Relaxed point defects in Rb3VSe4 (Pnma)

Each is one defect in a periodic cell, named by the atoms that it adds and removes. Nearby atoms may have rearranged, and its site needn't be the most stable one. Unless it was free, the lattice is the bulk crystal's, which may come from another functional.

One Se vacancy (Rb24Se31V8, charge +2), relaxed in r2SCAN+rVV10:
63
Lattice="9.7275 0 9.6875 -9.7275 0 9.6875 0 -11.2195 9.6875" pbc="T T T"
Rb -1.401 -2.742 3.915
Se 1.638 -0.875 4.342
Rb -4.421 -0.507 6.839
Rb 5.342 -0.439 6.857
Se -2.035 -2.902 7.209
Se 2.868 -2.672 7.338
Rb 0.302 -0.548 7.591
Rb 0.524 -5.122 7.697
Se 0.119 -8.425 8.942
Se 3.29 -6.532 9.229
V -2.155 -2.853 9.471
V 2.214 -8.432 9.848
Se -3.204 -0.94 10.105
Se -3.269 -4.722 10.158
Se 6.368 -0.974 10.169
Se -0.037 -2.83 10.346
Rb -6.305 -2.655 10.644
Rb 3.431 -3.099 10.663
Rb -0.489 -10.73 11.598
Rb -0.43 -6.113 11.612
Se -2.982 -8.411 11.996
Se 2.029 -8.451 12.097
Rb 4.461 -6.127 12.563
Rb -5.245 -5.968 12.682
Rb -1.415 -2.9 13.598
Se 4.868 -2.908 13.888
Se -4.879 -2.722 13.883
Se 1.649 -4.742 14.039
Se 1.684 -0.971 14.02
Se -8.064 -4.637 14.111
V -2.798 -8.39 14.265
V 6.977 -8.416 14.404
V 2.738 -2.866 14.72
V -6.994 -2.728 14.749
Se -1.691 -10.266 14.929
Se -1.73 -6.487 14.894
Se 8.072 -6.559 15.102
Se -4.879 -8.409 15.204
Rb 1.278 -8.32 15.239
Se 4.834 -8.447 15.291
Rb 5.226 -5.171 16.512
Rb -4.472 -5.102 16.511
Se -2.028 -2.761 16.915
Se 2.834 -2.844 16.986
Rb 0.32 -5.109 17.306
Rb 0.48 -0.478 17.373
Rb 6.609 -8.118 18.317
Rb -3.452 -8.401 18.463
Se 0.213 -8.506 18.616
Se -6.429 -10.312 18.88
Se 3.04 -6.163 19.174
V -2.174 -2.807 19.174
V 2.206 -8.166 19.567
Se -3.159 -4.763 19.788
Se -0.057 -2.781 20.046
Rb -0.509 -10.828 21.424
Rb -0.426 -6.025 21.464
Se 2.15 -8.605 21.727
Se -2.822 -8.407 21.82
Rb -5.265 -10.745 22.23
Rb 4.622 -10.931 22.447
Se -1.637 -10.273 24.746
Rb 1.423 -8.418 25.124

One Se vacancy (Rb24Se31V8, charge +1, atomic moments summing to 0.9 μB), relaxed in r2SCAN+rVV10:
63
Lattice="9.7275 0 9.6875 -9.7275 0 9.6875 0 -11.2195 9.6875" pbc="T T T"
Rb -1.395 -2.765 3.92
Se 1.641 -0.877 4.352
Rb -4.411 -0.5 6.845
Rb 5.341 -0.426 6.863
Se -2.014 -2.883 7.218
Se 2.883 -2.688 7.34
Rb 0.334 -0.521 7.616
Rb 0.509 -5.126 7.698
Se 0.072 -8.416 8.954
Se 3.265 -6.53 9.23
V -2.123 -2.832 9.484
V 2.176 -8.426 9.855
Se -3.199 -0.933 10.121
Se -3.218 -4.696 10.188
Se 6.373 -0.978 10.171
Se 0.001 -2.809 10.349
Rb -6.276 -2.731 10.617
Rb 3.444 -3.097 10.667
Rb -0.493 -10.736 11.611
Rb -0.426 -6.101 11.64
Se -2.949 -8.406 12.021
Se 2.006 -8.448 12.11
Rb 4.45 -6.129 12.564
Rb -5.284 -6.014 12.63
Rb -1.405 -2.871 13.592
Se 4.876 -2.889 13.874
Se -4.873 -2.737 13.875
Se 1.653 -4.734 14.044
Se 1.673 -0.972 14.015
Se -8.063 -4.638 14.118
V -2.776 -8.405 14.286
V 6.986 -8.423 14.38
V 2.742 -2.852 14.715
V -6.987 -2.732 14.751
Se -1.685 -10.299 14.929
Se -1.703 -6.506 14.931
Se 8.074 -6.555 15.079
Se -4.865 -8.413 15.22
Se 4.852 -8.445 15.261
Rb 1.305 -8.339 15.294
Rb 5.252 -5.15 16.508
Rb -4.458 -5.115 16.509
Se -2.018 -2.768 16.914
Se 2.846 -2.818 16.978
Rb 0.36 -5.119 17.327
Rb 0.472 -0.47 17.362
Rb 6.484 -8.118 18.368
Rb -3.448 -8.399 18.455
Se 0.084 -8.523 18.571
Se -6.463 -10.302 18.875
Se 3.159 -6.234 19.034
V -2.163 -2.806 19.177
V 2.04 -8.082 19.623
Se -3.153 -4.76 19.796
Se -0.046 -2.773 20.05
Rb -0.486 -10.788 21.395
Rb -0.408 -6.055 21.448
Se 2.143 -8.626 21.791
Se -2.837 -8.403 21.799
Rb -5.279 -10.748 22.213
Rb 4.583 -10.896 22.412
Se -1.637 -10.296 24.711
Rb 1.417 -8.423 25.117

One V vacancy (Rb24Se32V7, charge -5), relaxed in r2SCAN+rVV10:
63
Lattice="9.7275 0 9.6875 -9.7275 0 9.6875 0 -11.2195 9.6875" pbc="T T T"
Rb -1.346 -2.607 3.846
Se 1.678 -0.944 4.434
Rb 5.354 -0.474 6.8
Rb -4.376 -0.365 7.126
Se -1.983 -2.754 7.223
Se 2.907 -2.825 7.303
Rb 0.387 -5.198 7.597
Rb 0.488 -0.479 7.65
Se 0.013 -8.422 8.634
Se 3.061 -5.269 9.539
V -2.018 -2.898 9.518
Se -6.679 -0.336 9.53
Se -2.956 -4.893 10.152
Se 6.759 -0.717 10.16
Se 0.108 -2.742 10.325
Se 6.527 -4.426 10.358
Se -3.206 -1.188 10.351
Rb -6.17 -3.253 10.675
Rb 3.55 -2.328 10.688
Rb 0.132 -10.569 11.312
Rb 0.131 -6.256 11.309
Se -2.786 -8.399 12.104
Se 2.28 -8.409 12.484
Rb -5.212 -6.105 12.623
Rb 4.406 -5.942 12.562
Rb -1.356 -2.936 13.537
Se -4.795 -2.875 13.903
Se 4.944 -2.731 13.903
Se -8.08 -4.735 14.031
Se 1.684 -0.831 14.045
Se 1.661 -4.619 14.09
V -2.731 -8.416 14.367
V -6.946 -2.843 14.746
V 2.792 -2.749 14.74
Se 8.014 -6.535 14.787
Se -1.671 -10.333 14.967
Se -1.648 -6.527 15.003
Se 4.874 -8.422 15.165
Se -4.877 -8.413 15.266
Rb 1.36 -8.453 15.459
Rb 5.38 -5.148 16.483
Rb -4.379 -5.247 16.808
Se -1.997 -2.863 16.916
Se 2.924 -2.791 16.983
Rb 0.5 -5.125 17.317
Rb 0.376 -0.436 17.289
Rb 6.476 -8.43 18.384
Se 0.041 -8.401 18.667
Se 3.276 -10.281 18.864
Se 3.282 -6.543 18.863
Rb -6.333 -8.418 19.031
V -2.026 -2.711 19.21
V 2.158 -8.409 19.517
Se 0.105 -2.868 20.008
Rb -0.506 -10.725 21.283
Rb -0.514 -6.099 21.303
Se -3.056 -8.417 21.564
Se 2.033 -8.406 21.781
Rb -5.325 -10.886 22.23
Rb 4.527 -10.712 22.297
V -2.821 -8.435 23.842
Se -1.746 -10.366 24.447
Rb 1.192 -8.469 24.954

One V vacancy (Rb24Se32V7, charge -3), relaxed in r2SCAN+rVV10:
63
Lattice="9.7275 0 9.6875 -9.7275 0 9.6875 0 -11.2195 9.6875" pbc="T T T"
Rb -1.327 -2.672 3.884
Se 1.777 -0.924 4.368
Rb 5.37 -0.468 6.876
Rb -4.361 -0.352 7.009
Se -2.027 -2.79 7.22
Se 2.874 -2.826 7.317
Rb 0.349 -5.187 7.632
Rb 0.454 -0.473 7.635
Se -0.317 -8.424 8.654
Se 3.076 -5.571 9.435
V -2.111 -2.82 9.504
Se -3.117 -4.722 10.235
Se -3.246 -0.971 10.178
Se 6.575 -0.876 10.168
Se 0.009 -2.745 10.34
Rb 3.482 -2.556 10.654
Rb -6.275 -2.826 10.783
Rb 0.209 -6.381 11.194
Rb -0.332 -10.58 11.398
Se 2.559 -8.943 11.738
Se -2.862 -8.315 12.064
Rb 4.431 -6.009 12.481
Rb -5.346 -6.11 12.589
Rb -1.354 -3.263 13.526
Se 4.893 -2.725 13.944
Se -4.769 -2.967 13.967
Se 1.596 -1.01 14.01
Se -8.112 -4.69 14.061
V 6.922 -8.335 14.199
Se 1.778 -4.767 14.198
V -2.71 -8.432 14.313
Se -1.663 -10.403 14.8
Se 7.966 -6.413 14.799
V -6.935 -2.839 14.766
V 2.769 -2.795 14.79
Rb 1.411 -8.626 15.049
Se -1.526 -6.616 14.989
Se 4.827 -8.349 15.143
Se -4.829 -8.413 15.268
Rb 5.285 -5.145 16.571
Rb -4.358 -5.179 16.68
Se -1.931 -2.813 16.896
Se 2.886 -2.675 17.063
Rb 0.493 -5.161 17.406
Rb 0.394 -0.321 17.387
Rb 6.2 -8.402 18.42
Se 0.041 -8.439 18.595
Se 3.238 -10.311 18.907
Rb -4.907 -8.3 18.881
Se 3.22 -6.534 18.982
V -2.064 -2.77 19.181
V 2.112 -8.441 19.549
Se -6.913 -10.725 19.836
Se -3.156 -4.593 19.911
Se 0.054 -2.794 20.048
Rb -0.524 -10.758 21.331
Rb -0.43 -6.067 21.294
Se -2.916 -8.377 21.614
Se 1.928 -8.471 21.82
Rb 4.456 -10.719 22.266
Rb -4.911 -11.002 22.544
Se -1.708 -10.207 24.562
Rb 1.247 -8.233 25.121

One V vacancy (Rb24Se32V7, charge -4, atomic moments summing to 0.6 μB), loosely relaxed in r2SCAN+rVV10:
63
Lattice="9.7275 0 9.6875 -9.7275 0 9.6875 0 -11.2195 9.6875" pbc="T T T"
Rb -1.339 -2.62 3.859
Se 1.724 -0.967 4.469
Rb 5.345 -0.492 6.809
Rb -4.332 -0.321 7.137
Se -1.993 -2.736 7.232
Se 2.899 -2.905 7.355
Rb 0.303 -5.219 7.58
Rb 0.506 -0.483 7.665
Se 0.004 -8.425 8.638
Se 2.986 -5.285 9.511
V -2.032 -2.895 9.522
Se -6.736 -0.304 9.509
Se -2.989 -4.88 10.141
Se 6.735 -0.729 10.144
Se 0.09 -2.751 10.336
Se 6.531 -4.434 10.381
Se -3.207 -1.18 10.367
Rb -6.187 -3.232 10.725
Rb 3.539 -2.348 10.733
Rb 0.05 -10.566 11.344
Rb 0.05 -6.255 11.333
Se -2.774 -8.403 12.089
Se 2.324 -8.408 12.31
Rb -5.208 -6.127 12.613
Rb 4.436 -5.922 12.58
Rb -1.349 -2.931 13.55
Se 4.95 -2.687 13.946
Se -8.073 -4.738 14.029
Se -4.786 -2.921 13.951
Se 1.687 -0.838 14.041
Se 1.705 -4.605 14.127
V -2.702 -8.414 14.351
Se 8.003 -6.529 14.762
V -6.932 -2.883 14.784
V 2.804 -2.717 14.779
Se -1.625 -10.327 14.941
Se -1.605 -6.527 14.973
Se 4.881 -8.421 15.177
Se -4.843 -8.414 15.266
Rb 1.406 -8.45 15.371
Rb 5.364 -5.131 16.493
Rb -4.337 -5.295 16.828
Se -2.004 -2.887 16.929
Se 2.917 -2.713 17.035
Rb 0.522 -5.123 17.334
Rb 0.302 -0.414 17.278
Rb 6.456 -8.429 18.382
Se 0.071 -8.403 18.627
Se 3.293 -10.29 18.875
Rb -6.325 -8.408 18.917
Se 3.3 -6.534 18.877
V -2.035 -2.715 19.216
V 2.175 -8.41 19.505
Se 0.092 -2.856 20.019
Rb -0.503 -10.712 21.263
Rb -0.504 -6.112 21.282
Se -3.065 -8.416 21.555
Se 2.022 -8.409 21.767
Rb -5.292 -10.904 22.254
Rb 4.529 -10.691 22.29
V -2.825 -8.433 23.825
Se -1.752 -10.364 24.427
Rb 1.196 -8.46 24.947

One V vacancy (Rb24Se32V7, charge -2, atomic moments summing to 0.6 μB), relaxed in r2SCAN+rVV10:
63
Lattice="9.7275 0 9.6875 -9.7275 0 9.6875 0 -11.2195 9.6875" pbc="T T T"
Rb -1.346 -2.693 3.89
Se 1.782 -0.942 4.384
Rb 5.35 -0.475 6.856
Rb -4.364 -0.368 6.968
Se -2.038 -2.776 7.225
Se 2.883 -2.85 7.327
Rb 0.326 -5.153 7.617
Rb 0.461 -0.476 7.651
Se -0.187 -8.372 8.678
Se 2.961 -5.834 9.466
V -2.128 -2.813 9.503
Se 6.554 -0.868 10.142
Se -3.135 -4.721 10.219
Se -3.266 -0.966 10.178
Se -0.007 -2.739 10.342
Rb 3.454 -2.682 10.655
Rb -6.286 -2.788 10.755
Rb 0.028 -6.317 11.325
Rb -0.34 -10.588 11.46
Se 2.569 -8.838 11.703
Se -2.867 -8.335 12.068
Rb 4.46 -6.012 12.524
Rb -5.337 -6.113 12.564
Rb -1.356 -3.204 13.544
Se 4.886 -2.719 13.926
Se -8.104 -4.687 14.036
Se -4.784 -2.972 13.96
Se 1.598 -1.005 13.998
V 6.95 -8.335 14.24
Se 1.768 -4.753 14.173
V -2.703 -8.43 14.318
Se -1.641 -10.384 14.826
Se 7.98 -6.397 14.814
V -6.936 -2.859 14.765
V 2.764 -2.789 14.778
Se -1.537 -6.599 14.978
Rb 1.428 -8.584 15.108
Se 4.852 -8.351 15.17
Se -4.822 -8.426 15.259
Rb 5.272 -5.126 16.556
Rb -4.381 -5.223 16.69
Se -1.955 -2.825 16.9
Se 2.88 -2.67 17.049
Rb 0.501 -5.153 17.393
Rb 0.396 -0.333 17.378
Rb 6.282 -8.391 18.416
Se 0.048 -8.434 18.58
Se 3.254 -10.308 18.883
Rb -4.714 -8.395 18.867
Se 3.239 -6.533 18.95
V -2.086 -2.761 19.176
V 2.127 -8.437 19.519
Se -6.969 -10.623 19.829
Se -3.182 -4.593 19.914
Se 0.028 -2.786 20.043
Rb -0.514 -10.751 21.328
Rb -0.43 -6.078 21.272
Se -2.894 -8.385 21.66
Se 1.945 -8.467 21.789
Rb 4.446 -10.73 22.24
Rb -4.94 -10.977 22.538
Se -1.687 -10.211 24.604
Rb 1.303 -8.217 25.077

One interstitial Rb atom (Rb25Se32V8, charge +1), relaxed in r2SCAN+rVV10:
65
Lattice="9.7275 0 9.6875 -9.7275 0 9.6875 0 -11.2195 9.6875" pbc="T T T"
Rb -1.348 -2.834 3.962
Se 1.663 -0.959 4.45
Rb 5.432 -0.565 6.839
Rb -4.437 -0.443 6.98
Se -2.065 -2.824 7.268
Se 2.888 -2.832 7.428
Rb 0.329 -5.197 7.639
Rb 0.343 -0.471 7.638
Se -0.069 -8.508 9.008
V -2.153 -2.834 9.531
V 2.113 -8.512 9.668
Se -3.232 -4.709 10.21
Se -3.243 -0.977 10.234
Se 6.476 -1.022 10.258
Se -0.002 -2.842 10.376
Rb 3.082 -4.549 10.573
Rb -6.301 -2.841 10.657
Rb 2.963 -1.118 10.672
Rb -0.322 -10.733 11.665
Rb -0.505 -6.09 11.706
Se 2.299 -7.949 11.871
Se -2.833 -8.378 12.084
Rb -5.368 -6.156 12.58
Rb 4.892 -6.01 13.033
Rb -1.368 -2.819 13.669
Se -4.881 -2.823 13.898
Se 4.931 -2.811 13.885
Se 1.742 -4.694 13.997
Se 1.742 -0.912 14.035
Se -8.063 -4.703 14.141
V -2.667 -8.387 14.346
V 2.802 -2.812 14.713
V -6.97 -2.831 14.826
Se -1.661 -10.339 14.952
Se 8.059 -6.583 14.992
Se -1.534 -6.536 14.998
Rb 1.435 -8.465 15.274
Se 4.943 -8.545 15.272
Se -4.764 -8.358 15.255
Rb -4.313 -5.13 16.465
Rb 5.277 -5.195 16.653
Se -1.966 -2.862 17.002
Se 2.871 -2.822 16.977
Rb 0.454 -5.156 17.36
Rb 0.413 -0.538 17.379
Se -6.574 -6.995 18.044
Se 3.19 -9.945 18.114
Rb -3.461 -8.438 18.513
Rb 6.249 -8.359 18.506
Se -0.046 -8.391 18.679
Se -6.663 -10.552 19.065
Se 3.098 -6.371 19.063
V -2.147 -2.897 19.261
V 2.126 -8.4 19.366
Se -3.176 -4.846 19.872
Se -0.031 -2.875 20.121
Rb -0.532 -10.787 21.391
Rb -0.292 -6.208 21.396
Se 2.262 -8.902 21.587
Se -2.859 -8.506 21.79
Rb -5.381 -10.727 22.264
Rb 4.887 -10.846 22.682
V -2.688 -8.522 24.051
Se -1.565 -10.387 24.682
Rb 1.426 -8.482 24.976

One interstitial V atom (Rb24Se32V9, charge +5), relaxed in r2SCAN+rVV10:
65
Lattice="9.7275 0 9.6875 -9.7275 0 9.6875 0 -11.2195 9.6875" pbc="T T T"
Se 2.007 -0.771 4.579
Rb -0.797 -2.307 4.795
Rb 5.435 -0.368 6.536
Rb -4.286 -0.48 6.859
Se -2.149 -3.034 7.448
Se 3.12 -2.85 7.366
Rb 0.537 -5.098 7.791
Rb 0.454 -0.596 7.87
Se 0.024 -8.482 8.853
V 7.102 -2.762 9.6
V -2.201 -2.896 9.694
V 2.112 -8.622 9.756
Se 6.311 -0.713 9.813
Se -3.247 -0.958 10.216
Se 5.705 -4.589 10.272
Se -3.27 -4.75 10.408
Se -0.079 -2.874 10.522
Rb -6.253 -2.876 10.63
Rb 3.135 -2.315 10.679
Se 8.603 -3.014 11.393
Rb -0.498 -10.87 11.627
Rb -0.342 -6.173 11.584
Se 1.885 -8.663 12.013
Se -2.72 -8.426 12.064
V 6.63 -3.983 12.321
Rb 4.032 -6.41 12.391
Rb -5.301 -6.196 12.619
Se 5.17 -2.719 13.628
Rb -1.39 -3.197 13.692
Se 7.34 -5.577 13.824
Se -4.736 -2.863 13.834
Se 1.799 -1.032 13.866
V 6.913 -7.991 14.041
Se 1.798 -4.674 13.991
Se -8.019 -4.592 14.094
V -2.548 -8.423 14.319
V 2.887 -2.835 14.605
V -6.793 -2.79 14.8
Se -1.505 -10.305 15.045
Se -1.455 -6.545 14.972
Se 4.935 -8.306 15.068
Se -4.653 -8.466 15.187
Rb 1.492 -8.662 15.442
Rb -7.874 -7.986 15.51
Rb -4.316 -5.268 16.425
Rb 5.21 -5.229 16.657
Se 2.925 -2.752 16.841
Rb 0.433 -0.348 17.023
Rb 0.704 -5.368 17.252
Se -1.741 -3.042 17.267
Rb -3.315 -8.664 18.304
Rb 6.283 -8.361 18.466
Se 0.122 -8.562 18.705
Se -6.443 -6.785 18.75
Se -6.58 -10.526 18.794
Se 3.36 -10.337 18.756
Se 3.238 -6.583 19.074
V 2.225 -8.562 19.598
Rb 0.004 -6.231 21.213
Rb -0.502 -10.816 21.485
Se -2.907 -8.508 21.581
Se 2.091 -8.706 21.862
Rb -5.293 -10.793 22.092
Rb 4.655 -10.699 22.247
Se -1.291 -9.202 24.79

One interstitial V atom (Rb24Se32V9, charge +3), loosely relaxed in r2SCAN+rVV10:
65
Lattice="9.7275 0 9.6875 -9.7275 0 9.6875 0 -11.2195 9.6875" pbc="T T T"
Rb -1.392 -2.718 3.902
Se 1.809 -1.129 4.424
Rb 5.107 -0.7 6.902
Rb -4.394 -0.343 7.063
Se -2.039 -2.794 7.209
Se 2.751 -3.121 7.412
Rb 0.199 -5.248 7.623
Rb 0.482 -0.566 7.645
Se 0.297 -8.418 8.967
V -2.092 -2.926 9.474
Se 3.793 -6.632 10.042
V 2.269 -8.416 10.082
Se -3.139 -4.853 10.074
Se 6.595 -0.766 10.063
Se 0.036 -2.907 10.303
Se -3.181 -1.091 10.255
Rb -6.268 -3.072 10.697
Rb 3.459 -2.545 10.697
V 4.275 -8.407 11.637
Rb -0.414 -10.856 11.794
Rb -0.411 -5.984 11.797
Se -2.745 -8.419 12.051
Se 1.892 -8.429 12.324
Rb -5.318 -6.212 12.477
Rb 4.887 -5.265 12.956
Rb -4.861 -0.323 12.96
Rb -1.396 -2.892 13.578
Se -8.241 -4.893 14.093
Se 1.818 -4.477 14.104
Se -4.889 -3.311 14.061
Se 4.838 -2.29 14.073
Se 1.483 -0.716 14.098
Se 4.419 -8.399 14.241
V -2.742 -8.423 14.313
Se 7.679 -6.573 14.716
V -7.037 -3.114 14.829
V 2.689 -2.493 14.834
Se -1.674 -10.298 15.036
Se -1.661 -6.558 15.041
Se -4.906 -8.421 15.125
Rb 1.271 -8.446 15.595
Rb 5.107 -4.919 16.593
Rb -4.397 -5.272 16.73
Se -2.031 -2.824 16.886
Se 2.747 -2.493 17.105
Rb 0.491 -5.059 17.323
Rb 0.19 -0.363 17.311
Rb -3.106 -8.404 17.963
Rb 6.262 -8.424 18.436
Se 0.02 -8.42 18.654
Se 3.214 -10.304 18.841
Se 3.227 -6.539 18.842
V -2.096 -2.698 19.151
V 2.131 -8.417 19.494
Se -5.911 -10.178 19.717
Se -3.182 -4.542 19.917
Se 0.029 -2.716 19.991
Rb -0.376 -10.839 21.169
Se -3.005 -8.418 21.233
Rb -0.374 -5.997 21.162
Se 1.933 -8.418 21.739
Rb 4.408 -10.622 22.16
V -3.026 -8.408 23.561
Se -2.059 -10.243 24.412
Rb 1.232 -8.42 24.901

One interstitial V atom (Rb24Se32V9, charge +4, atomic moments summing to 1.3 μB), loosely relaxed in r2SCAN+rVV10:
65
Lattice="9.7275 0 9.6875 -9.7275 0 9.6875 0 -11.2195 9.6875" pbc="T T T"
Se 2.042 -0.791 4.596
Rb -0.816 -2.325 4.698
Rb 5.482 -0.343 6.509
Rb -4.333 -0.484 6.832
Se -2.147 -3.012 7.44
Se 3.135 -2.849 7.386
Rb 0.544 -5.139 7.769
Rb 0.477 -0.584 7.857
Se -0.027 -8.53 8.895
V 7.196 -2.721 9.56
V -2.194 -2.891 9.689
V 2.082 -8.679 9.751
Se 6.458 -0.64 9.785
Se 5.66 -4.38 10.164
Se -3.255 -0.961 10.217
Se -3.271 -4.739 10.407
Se -0.062 -2.866 10.497
Rb -6.347 -2.894 10.686
Rb 3.158 -2.171 10.692
Rb -0.329 -6.156 11.617
Rb -0.455 -10.897 11.67
Se 1.91 -8.647 12.022
Se -2.697 -8.43 12.054
Rb 4.076 -6.311 12.272
V 6.693 -3.996 12.345
Rb -5.3 -6.209 12.63
Rb -1.334 -3.169 13.681
Se 5.164 -2.707 13.683
Se -4.701 -2.885 13.835
Se 1.801 -1.004 13.929
Se 7.454 -5.581 14.039
Se 1.82 -4.678 14.022
V 6.898 -7.94 14.053
Se -7.988 -4.605 14.131
V -2.557 -8.449 14.312
V 2.893 -2.828 14.642
V -6.753 -2.804 14.821
Se -1.508 -10.329 15.04
Se 4.885 -8.246 15.019
Se -1.473 -6.57 14.98
Se -4.67 -8.491 15.167
Rb 1.486 -8.636 15.448
Rb -7.928 -8.135 15.508
Rb -4.331 -5.301 16.459
Rb 5.175 -5.208 16.625
Se 2.906 -2.763 16.886
Rb 0.341 -0.403 17.091
Se -1.824 -3.031 17.151
Rb 0.62 -5.329 17.315
Rb -3.345 -8.722 18.303
Rb 6.259 -8.333 18.447
Se 3.366 -10.284 18.691
Se 0.093 -8.557 18.706
Se -6.449 -6.915 18.682
Se -6.656 -10.639 18.847
Se 3.199 -6.545 19.084
V 2.211 -8.546 19.568
Se -0.957 -3.079 20.936
Rb -0.041 -6.296 21.29
Rb -0.534 -10.795 21.523
Se -2.91 -8.421 21.573
Se 2.109 -8.738 21.833
Rb -5.258 -10.777 22.121
Rb 4.688 -10.713 22.203
Se -1.386 -9.286 24.801

One interstitial V atom (Rb24Se32V9, charge +2, atomic moments summing to 2.7 μB), loosely relaxed in r2SCAN+rVV10:
65
Lattice="9.7275 0 9.6875 -9.7275 0 9.6875 0 -11.2195 9.6875" pbc="T T T"
Rb -1.384 -2.745 3.902
Se 1.801 -1.118 4.405
Rb 5.136 -0.659 6.865
Rb -4.41 -0.344 7.059
Se -2.032 -2.794 7.206
Se 2.772 -3.073 7.387
Rb 0.471 -0.556 7.639
Rb 0.264 -5.234 7.651
Se 0.259 -8.418 8.931
V -2.092 -2.935 9.468
Se 3.626 -6.622 9.93
Se 6.596 -0.766 10.047
V 2.195 -8.415 10.089
Se -3.14 -4.867 10.052
Se -3.189 -1.109 10.245
Se 0.035 -2.895 10.306
Rb -6.256 -3.02 10.678
Rb 3.468 -2.596 10.677
Rb -0.424 -10.863 11.785
V 4.312 -8.403 11.849
Rb -0.42 -5.976 11.79
Se -2.759 -8.419 12.049
Se 1.779 -8.428 12.321
Rb -5.317 -6.199 12.465
Rb 4.869 -5.338 12.892
Rb -4.896 -0.247 12.894
Rb -1.389 -2.858 13.574
Se -4.869 -3.26 14.028
Se 4.864 -2.335 14.042
Se -8.207 -4.879 14.085
Se 1.814 -4.482 14.08
Se 1.522 -0.725 14.091
V -2.748 -8.425 14.316
Se 4.51 -8.397 14.435
Se 7.767 -6.546 14.81
V -7.016 -3.087 14.806
V 2.715 -2.517 14.81
Se -1.688 -10.304 15.038
Se -1.674 -6.557 15.045
Se -4.908 -8.42 15.126
Rb 1.28 -8.45 15.559
Rb 5.134 -4.965 16.551
Rb -4.417 -5.266 16.717
Se -2.018 -2.822 16.878
Se 2.773 -2.543 17.079
Rb 0.484 -5.072 17.313
Rb 0.266 -0.378 17.338
Rb -3.232 -8.391 18.1
Rb 6.278 -8.424 18.382
Se -0.001 -8.422 18.631
Se 3.204 -10.307 18.823
Se 3.219 -6.54 18.824
V -2.09 -2.7 19.141
V 2.114 -8.419 19.467
Se -6.078 -10.187 19.604
Se -3.194 -4.534 19.891
Se 0.031 -2.731 19.993
Rb -0.403 -10.83 21.198
Rb -0.399 -6.005 21.189
Se -2.889 -8.414 21.371
Se 1.931 -8.42 21.714
Rb 4.41 -10.635 22.147
V -2.942 -8.406 23.675
Se -1.973 -10.269 24.507
Rb 1.235 -8.421 24.894

Se in place of one Rb atom (Rb23Se33V8, charge +1), loosely relaxed in r2SCAN+rVV10:
64
Lattice="9.7275 0 9.6875 -9.7275 0 9.6875 0 -11.2195 9.6875" pbc="T T T"
Rb -1.39 -2.763 3.929
Se 1.646 -0.933 4.373
Rb 5.315 -0.494 6.836
Rb -4.453 -0.44 6.856
Se -2.044 -2.793 7.273
Se 2.857 -2.795 7.302
Rb 0.44 -5.138 7.65
Rb 0.355 -0.467 7.764
Se 0.043 -8.365 8.966
Se 3.238 -6.453 9.216
V -2.11 -2.831 9.533
V 2.151 -8.341 9.856
Se 6.495 -0.93 10.136
Se -3.214 -4.71 10.159
Se -3.126 -0.909 10.328
Se -0.007 -2.774 10.371
Rb 3.476 -2.845 10.615
Rb -6.317 -2.916 10.711
Rb -0.423 -10.734 11.633
Rb -0.464 -6.024 11.767
Se -2.852 -8.43 12.065
Se 2.008 -8.339 12.119
Rb 4.444 -6.007 12.542
Rb -5.064 -5.981 12.773
Rb -1.278 -2.22 13.563
Se 4.906 -2.768 13.86
Se -4.831 -2.725 13.887
Se -8.011 -4.693 14.018
Se 1.615 -4.491 13.991
V -2.733 -8.491 14.332
Se 1.806 -0.763 14.298
V -6.963 -2.794 14.728
Se 8.096 -6.499 14.815
V 2.813 -2.734 14.79
Se -1.698 -10.416 14.94
Se 4.96 -8.43 15.043
Se -1.611 -6.664 15.057
Se -4.859 -8.457 15.199
Rb 1.402 -8.679 15.318
Rb -4.365 -5.112 16.518
Rb 5.322 -5.206 16.568
Se -1.935 -2.77 16.902
Se 2.985 -2.879 17.06
Rb 0.504 -5.084 17.293
Rb 0.59 -0.503 17.533
Se -0.051 -8.276 18.335
Rb -3.478 -8.344 18.413
Rb 6.261 -8.443 18.499
Se 3.181 -10.128 18.604
Se -6.439 -10.205 18.916
V -2.112 -2.799 19.162
V 1.854 -8.528 19.484
Se 2.938 -6.548 19.587
Se -3.174 -4.71 19.814
Se -0.014 -2.792 20.074
Se -1.002 -10.605 21.058
Rb -0.34 -6.064 21.255
Se 1.115 -9.225 21.618
Se -2.516 -8.87 21.698
Rb 4.336 -10.705 22.113
Rb -5.396 -10.771 22.175
V -2.597 -8.485 24.085
Se -1.545 -10.147 25.087
Rb 1.488 -8.397 25.061
